Relaxed crystal structures

CuTiS2 (P63/mmc), relaxed in r2SCAN+rVV10:
{"group": "P6_3/mmc", "cell": {"a": 3.377, "c": 12.367}, "sites": [["Cu", "2a", 0, 0, 0], ["Ti", "2c", "1/3", "2/3", 0.25], ["S", "4f", "1/3", "2/3", 0.6247]]}

CuTiS2 (Fdd2), relaxed in r2SCAN+rVV10:
{"group": "Fdd2", "cell": {"a": 10.523, "b": 27.751, "c": 10.648}, "sites": [["Cu", "16b", 0.0042, 0.1644, 0], ["Cu", "16b", 0.0545, 0.4586, 0.0552], ["Cu", "16b", 0.0799, 0.2908, 0.6903], ["Ti", "16b", 0.1061, 0.4602, 0.6136], ["Ti", "16b", 0.1231, 0.1242, 0.6246], ["Ti", "16b", 0.1239, 0.0411, 0.8951], ["S", "16b", 0.1066, 0.2854, 0.9017], ["S", "16b", 0.1092, 0.4536, 0.3864], ["S", "16b", 0.1108, 0.2133, 0.6073], ["S", "16b", 0.1116, 0.1213, 0.3867], ["S", "16b", 0.1148, 0.379, 0.111], ["S", "16b", 0.1203, 0.0462, 0.1195]]}

CuTiS2 (P-3), relaxed in r2SCAN+rVV10:
{"group": "P-3", "cell": {"a": 6.969, "c": 31.498}, "sites": [["Ti", "1a", 0, 0, 0], ["Ti", "3e", 0.5, 0, 0], ["S", "2d", "1/3", "2/3", 0.0434], ["S", "6g", 0.8352, 0.1648, 0.0453], ["Ti", "2d", "2/3", "1/3", 0.0844], ["Cu", "2d", "1/3", "2/3", 0.1142], ["S", "2c", 0, 0, 0.1375], ["S", "6g", 0.5081, 0.492, 0.136], ["Ti", "6g", 0.8347, 0.1651, 0.1807], ["S", "2d", "2/3", "1/3", 0.2244], ["S", "6g", 0.1603, 0.8398, 0.2266], ["Cu", "2d", "1/3", "2/3", 0.2508], ["Ti", "2c", 0, 0, 0.2748], ["Cu", "2d", "2/3", "1/3", 0.2953], ["S", "2d", "1/3", "2/3", 0.3215], ["S", "6g", 0.8393, 0.159, 0.32], ["Ti", "6g", 0.1719, 0.8281, 0.3662], ["S", "2c", 0, 0, 0.4111], ["S", "6g", 0.5039, 0.4919, 0.4076], ["Cu", "2d", "2/3", "1/3", 0.4602], ["Cu", "6g", 0.2375, 0.1976, 0.4681], ["Cu", "6g", 0.1067, 0.4786, 0.4722]]}

CuTiS2 (P21/m), relaxed in r2SCAN+rVV10:
{"group": "P2_1/m", "cell": {"a": 6.056, "b": 3.51, "c": 6.449, "beta": 105.59}, "sites": [["Ti", "2e", 0.714, 0.25, -0.0099], ["S", "2e", 0.4814, 0.25, 0.2458], ["S", "2e", 0.979, 0.75, 0.2165], ["Cu", "2e", 0.8553, 0.25, 0.4258]]}

CuTiS2 (Pmn21), relaxed in r2SCAN+rVV10:
{"group": "Pmn2_1", "cell": {"a": 3.48, "b": 7.514, "c": 4.923}, "sites": [["Ti", "2a", 0, 0.0987, 0.98], ["S", "2a", 0, 0.13, 0.486], ["S", "2a", 0, 0.6604, 0.4768], ["Cu", "2a", 0, 0.408, 0.2568]]}

CuTiS2 (P2/m), relaxed in r2SCAN+rVV10:
{"group": "P2/m", "cell": {"a": 5.928, "b": 3.429, "c": 6.692, "beta": 108.12}, "sites": [["Ti", "1a", 0, 0, 0], ["Ti", "1e", 0.5, 0.5, 0], ["S", "2m", 0.7429, 0, 0.2287], ["S", "2n", 0.2558, 0.5, 0.2339], ["Cu", "2m", 0.1716, 0, 0.4263]]}

CuTiS2 (R3m), no spin, relaxed in r2SCAN+rVV10:
{"group": "R3m", "cell": {"a": 3.435, "c": 18.988}, "sites": [["Cu", "3a", 0, 0, 0], ["Ti", "3a", 0, 0, 0.1437], ["S", "3a", 0, 0, 0.3973], ["S", "3a", 0, 0, 0.8851]]}

CuTiS2 (C2/m), relaxed in r2SCAN+rVV10:
{"group": "I2/m", "cell": {"a": 5.938, "b": 3.431, "c": 13.367, "beta": 107.95}, "sites": [["Ti", "4i", 0.9943, 0, 0.7481], ["S", "4i", 0.7431, 0, 0.866], ["S", "4i", 0.7534, 0, 0.3652], ["Cu", "4i", 0.1686, 0, 0.9611]]}

CuTiS2 (R3m), relaxed in r2SCAN+rVV10:
{"group": "R3m", "cell": {"a": 3.416, "c": 38.249}, "sites": [["Cu", "3a", 0, 0, 0], ["Cu", "3a", 0, 0, 0.1442], ["Ti", "3a", 0, 0, 0.0721], ["Ti", "3a", 0, 0, 0.5722], ["S", "3a", 0, 0, 0.2014], ["S", "3a", 0, 0, 0.3655], ["S", "3a", 0, 0, 0.4455], ["S", "3a", 0, 0, 0.9429]]}
